Relaxed structures from a DFT study of the etch step (*Ge)3GeH + HF(g) + H2O(g) → (*Ge)2GeHF + *GeH + H2O(g) (HF breaking the Ge-Ge back bond, with H2O as the proton's relay) on Ge(111), with one H on each top Ge atom

They can include metastable forms, forms that only their symmetry keeps from distorting, and reference structures, such as a clean host or a free molecule. Many lattices were held, and may come from another functional. Learned potentials proposed many of the starting structures, and made any amorphous part.

A slab (1 F, 54 Ge, 21 H and 1 O atoms), relaxed in r2SCAN+rVV10 with the first 27 atoms held:
77
Lattice="11.9997 0 0 -5.9999 10.3921 0 0 0 25" pbc="T T F"
H 0 0 6
H 4 0 6
H 8 0 6
H -2 3.464 6
H 2 3.464 6
H 6 3.464 6
H -4 6.928 6
H 0 6.928 6
H 4 6.928 6
Ge 0 0 7.541
Ge 4 0 7.541
Ge 8 0 7.541
Ge -2 3.464 7.541
Ge 2 3.464 7.541
Ge 6 3.464 7.541
Ge -4 6.928 7.541
Ge 0 6.928 7.541
Ge 4 6.928 7.541
Ge 0 2.309 8.358
Ge 4 2.309 8.358
Ge 8 2.309 8.358
Ge -2 5.773 8.358
Ge 2 5.773 8.358
Ge 6 5.773 8.358
Ge -4 9.237 8.358
Ge 0 9.237 8.358
Ge 4 9.237 8.358
Ge 0.01 2.318 10.796
Ge 4.012 2.319 10.798
Ge 8.01 2.322 10.799
Ge -1.995 5.774 10.797
Ge 2.016 5.775 10.798
Ge 6.011 5.778 10.804
Ge -3.993 9.245 10.796
Ge 0.011 9.242 10.784
Ge 4.01 9.245 10.797
Ge 2.012 1.163 11.612
Ge 6.013 1.155 11.603
Ge 10.011 1.162 11.614
Ge 0.011 4.626 11.614
Ge 4.016 4.625 11.639
Ge 8.009 4.626 11.644
Ge -1.986 8.088 11.593
Ge 2.008 8.087 11.6
Ge 6.009 8.088 11.625
Ge 6.002 1.163 14.04
Ge -2.001 8.089 14.024
Ge 1.995 8.083 14.031
Ge 2.012 1.165 14.056
Ge 9.993 1.162 14.061
Ge 0.001 4.623 14.057
Ge 4.01 4.618 14.089
Ge 7.99 4.619 14.098
Ge 5.997 8.069 14.075
Ge 0.005 0.003 14.817
Ge -3.98 6.939 14.849
Ge -0.005 6.937 14.826
Ge 3.977 6.934 14.848
Ge -1.99 10.389 14.826
Ge 1.995 10.385 14.828
Ge 5.999 3.448 14.882
Ge -1.995 3.468 14.852
Ge 1.999 3.471 14.852
H 0.014 0.021 16.383
H 5.996 3.348 16.42
H -1.973 3.451 16.402
H 1.987 3.457 16.402
H -0.011 6.946 16.376
H -3.886 7.006 16.391
H 3.887 6.981 16.385
H -1.992 10.374 16.377
H 1.997 10.369 16.381
F 6.034 5.707 17.264
H 6.136 8.787 17.41
H 6.026 6.613 17.574
O 5.934 8.127 18.091
H 5.021 8.311 18.34

A slab (1 F, 54 Ge, 21 H and 1 O atoms), relaxed in r2SCAN+rVV10 with the first 27 atoms held:
77
Lattice="11.9997 0 0 -5.9999 10.3921 0 0 0 25" pbc="T T F"
H 0 0 6
H 4 0 6
H 8 0 6
H -2 3.464 6
H 2 3.464 6
H 6 3.464 6
H -4 6.928 6
H 0 6.928 6
H 4 6.928 6
Ge 0 0 7.541
Ge 4 0 7.541
Ge 8 0 7.541
Ge -2 3.464 7.541
Ge 2 3.464 7.541
Ge 6 3.464 7.541
Ge -4 6.928 7.541
Ge 0 6.928 7.541
Ge 4 6.928 7.541
Ge 0 2.309 8.358
Ge 4 2.309 8.358
Ge 8 2.309 8.358
Ge -2 5.773 8.358
Ge 2 5.773 8.358
Ge 6 5.773 8.358
Ge -4 9.237 8.358
Ge 0 9.237 8.358
Ge 4 9.237 8.358
Ge -0.012 2.31 10.799
Ge 4.003 2.343 10.81
Ge 7.995 2.308 10.798
Ge -2.009 5.77 10.796
Ge 1.99 5.771 10.812
Ge 6.004 5.793 10.797
Ge 0.036 9.223 10.813
Ge 4.016 9.239 10.798
Ge -3.936 9.276 10.753
Ge 6.078 8.13 11.508
Ge 9.99 1.15 11.632
Ge 2.002 1.17 11.601
Ge 5.991 1.15 11.606
Ge -0.013 4.614 11.628
Ge 7.988 4.615 11.618
Ge -1.984 8.079 11.602
Ge 3.998 4.658 11.666
Ge 2.043 8.062 11.679
Ge 6.069 8.115 13.905
Ge 1.931 1.066 14.031
Ge 5.956 1.12 14.043
H 4.748 7.341 14.034
Ge -2.081 8.054 14.036
Ge 9.947 1.12 14.081
Ge 3.93 4.518 14.126
Ge -0.041 4.588 14.073
Ge 7.955 4.585 14.062
Ge 1.917 8.075 14.149
Ge 1.922 3.337 14.839
Ge -0.111 6.909 14.843
Ge 7.934 6.893 14.83
Ge 5.938 10.334 14.844
Ge -2.047 10.357 14.831
Ge 5.97 3.415 14.872
Ge 9.957 3.434 14.857
Ge 1.942 10.391 14.903
Ge 3.327 6.507 15.405
H 7.906 0.053 16.442
H 1.92 3.316 16.388
H 6.004 3.397 16.421
H 9.963 3.447 16.406
H -0.149 6.909 16.393
H 7.912 6.957 16.374
F 4.686 7.147 16.403
H 6.008 10.28 16.383
H -2.043 10.359 16.381
H 2.46 6.03 16.599
H 4.286 8.567 17.46
O 3.919 9.39 17.818
H 3.58 9.151 18.685

A slab (1 F, 54 Ge, 21 H and 1 O atoms), relaxed in r2SCAN+rVV10 with the first 27 atoms held:
77
Lattice="11.9997 0 0 -5.9999 10.3921 0 0 0 25" pbc="T T F"
H 0 0 6
H 4 0 6
H 8 0 6
H -2 3.464 6
H 2 3.464 6
H 6 3.464 6
H -4 6.928 6
H 0 6.928 6
H 4 6.928 6
Ge 0 0 7.541
Ge 4 0 7.541
Ge 8 0 7.541
Ge -2 3.464 7.541
Ge 2 3.464 7.541
Ge 6 3.464 7.541
Ge -4 6.928 7.541
Ge 0 6.928 7.541
Ge 4 6.928 7.541
Ge 0 2.309 8.358
Ge 4 2.309 8.358
Ge 8 2.309 8.358
Ge -2 5.773 8.358
Ge 2 5.773 8.358
Ge 6 5.773 8.358
Ge -4 9.237 8.358
Ge 0 9.237 8.358
Ge 4 9.237 8.358
Ge -0.002 2.306 10.797
Ge 4.002 2.309 10.784
Ge 8.002 2.307 10.797
Ge -1.998 5.772 10.796
Ge 2.002 5.776 10.798
Ge 6.001 5.776 10.797
Ge -4.003 9.231 10.797
Ge 0.005 9.232 10.798
Ge 3.999 9.232 10.803
Ge 10.001 1.148 11.627
Ge 2.006 1.153 11.593
Ge 5.998 1.152 11.599
Ge 0.004 4.617 11.612
Ge 4.002 4.614 11.605
Ge 8.002 4.618 11.612
Ge -1.997 8.081 11.614
Ge 2.003 8.08 11.641
Ge 5.999 8.08 11.635
Ge 2.008 1.15 14.025
Ge 6.004 1.154 14.031
Ge 4.008 4.623 14.04
Ge 10.005 1.133 14.08
Ge 0.017 4.62 14.056
Ge 7.995 4.622 14.055
Ge -1.993 8.082 14.058
Ge 2.015 8.077 14.091
Ge 5.997 8.073 14.083
Ge 4.007 0.004 14.826
Ge -1.994 3.461 14.811
Ge 2.018 3.453 14.823
Ge 5.998 3.456 14.828
Ge -3.991 6.928 14.848
Ge -5.97 10.388 14.845
Ge 7.984 0 14.853
Ge 0.005 6.926 14.851
Ge 4.007 6.908 14.873
H 0.132 0.047 16.387
H 4.009 0.02 16.376
H 7.904 0.061 16.396
H 2.019 3.441 16.376
H -1.996 3.488 16.377
H 6.003 3.45 16.379
H 4.016 6.819 16.405
H -3.976 6.915 16.399
H -0.004 6.911 16.402
F 4.014 9.189 17.286
H 9.884 1.88 17.4
H 4.005 10.098 17.585
O 10.047 1.227 18.097
H 10.922 1.444 18.437

A slab (1 F, 54 Ge and 19 H atoms), relaxed in r2SCAN+rVV10 with the first 27 atoms held:
74
Lattice="11.9997 0 0 -5.9999 10.3921 0 0 0 25" pbc="T T F"
H 0 0 6
H 4 0 6
H 8 0 6
H -2 3.464 6
H 2 3.464 6
H 6 3.464 6
H -4 6.928 6
H 0 6.928 6
H 4 6.928 6
Ge 0 0 7.541
Ge 4 0 7.541
Ge 8 0 7.541
Ge -2 3.464 7.541
Ge 2 3.464 7.541
Ge 6 3.464 7.541
Ge -4 6.928 7.541
Ge 0 6.928 7.541
Ge 4 6.928 7.541
Ge 0 2.309 8.358
Ge 4 2.309 8.358
Ge 8 2.309 8.358
Ge -2 5.773 8.358
Ge 2 5.773 8.358
Ge 6 5.773 8.358
Ge -4 9.237 8.358
Ge 0 9.237 8.358
Ge 4 9.237 8.358
Ge 3.997 2.231 10.751
Ge -0.001 2.319 10.796
Ge 8.005 2.321 10.796
Ge -2 5.785 10.797
Ge 2.01 5.764 10.796
Ge 5.984 5.758 10.796
Ge -4.03 9.211 10.814
Ge 0.03 9.219 10.815
Ge 4.001 9.247 10.811
Ge 3.997 4.523 11.502
Ge 1.988 1.141 11.602
Ge 6.014 1.149 11.602
Ge 10.003 1.169 11.627
Ge 0.002 4.631 11.615
Ge 8 4.633 11.615
Ge -1.996 8.095 11.618
Ge 2.042 8.063 11.677
Ge 5.96 8.057 11.679
Ge 4.004 4.554 13.898
Ge 2.031 1.25 14.036
Ge 5.978 1.255 14.035
H 4.001 6.085 14.005
Ge 10.003 1.208 14.072
Ge 0.005 4.677 14.06
Ge 8.008 4.68 14.06
Ge -1.991 8.143 14.061
Ge 1.98 8.176 14.143
Ge 6.035 8.175 14.146
Ge 0.057 0.119 14.844
Ge 4.007 0.068 14.837
Ge 7.952 0.119 14.84
Ge -1.993 3.521 14.85
Ge 2.02 3.55 14.83
Ge 5.994 3.553 14.829
Ge -3.973 6.979 14.881
Ge -0.008 6.977 14.877
Ge 4.008 7.706 15.442
H 0.075 0.148 16.393
H 4.01 0.07 16.387
H 7.938 0.148 16.389
H -1.991 3.515 16.4
H 2.088 3.54 16.374
H 5.928 3.543 16.373
F 4.005 6.204 16.393
H -3.936 6.948 16.429
H -0.04 6.947 16.425
H 4.005 8.71 16.624

A slab (1 F, 54 Ge and 19 H atoms), relaxed in r2SCAN+rVV10 with the first 27 atoms held:
74
Lattice="11.9997 0 0 -5.9999 10.3921 0 0 0 25" pbc="T T F"
H 0 0 6
H 4 0 6
H 8 0 6
H -2 3.464 6
H 2 3.464 6
H 6 3.464 6
H -4 6.928 6
H 0 6.928 6
H 4 6.928 6
Ge 0 0 7.541
Ge 4 0 7.541
Ge 8 0 7.541
Ge -2 3.464 7.541
Ge 2 3.464 7.541
Ge 6 3.464 7.541
Ge -4 6.928 7.541
Ge 0 6.928 7.541
Ge 4 6.928 7.541
Ge 0 2.309 8.358
Ge 4 2.309 8.358
Ge 8 2.309 8.358
Ge -2 5.773 8.358
Ge 2 5.773 8.358
Ge 6 5.773 8.358
Ge -4 9.237 8.358
Ge 0 9.237 8.358
Ge 4 9.237 8.358
Ge 0.015 2.302 10.798
Ge 4 2.344 10.815
Ge 8.017 2.304 10.796
Ge -1.982 5.764 10.796
Ge 2.003 5.788 10.798
Ge 6.019 5.769 10.812
Ge -4.022 9.224 10.816
Ge 3.989 9.228 10.799
Ge -0.056 9.275 10.753
Ge 1.927 8.125 11.511
Ge 2.018 1.148 11.621
Ge 10.019 1.143 11.618
Ge 6.006 1.168 11.603
Ge 0.023 4.609 11.619
Ge 8.024 4.609 11.624
Ge -2.001 8.074 11.606
Ge 4.012 4.661 11.674
Ge 5.975 8.059 11.677
Ge 1.947 8.114 13.909
Ge 6.078 1.083 14.038
H 3.273 7.352 14.027
Ge -1.894 8.052 14.041
Ge 2.059 1.122 14.065
Ge 10.059 1.121 14.065
Ge 4.077 4.544 14.14
Ge 0.059 4.583 14.065
Ge 8.058 4.587 14.069
Ge 6.105 8.056 14.143
Ge 6.089 3.357 14.844
Ge -3.861 6.907 14.844
Ge 0.089 6.89 14.838
Ge 2.074 10.336 14.835
Ge -1.932 10.354 14.841
Ge -1.941 3.43 14.855
Ge 2.047 3.421 14.884
Ge -5.939 10.376 14.885
Ge 4.687 6.532 15.436
H 0.056 0.026 16.434
H 6.11 3.327 16.393
H -1.944 3.434 16.405
H 2.01 3.406 16.433
H -3.826 6.902 16.394
H 0.117 6.95 16.381
F 3.392 7.281 16.395
H 2.034 10.282 16.379
H -1.927 10.353 16.391
H 5.563 6.025 16.609
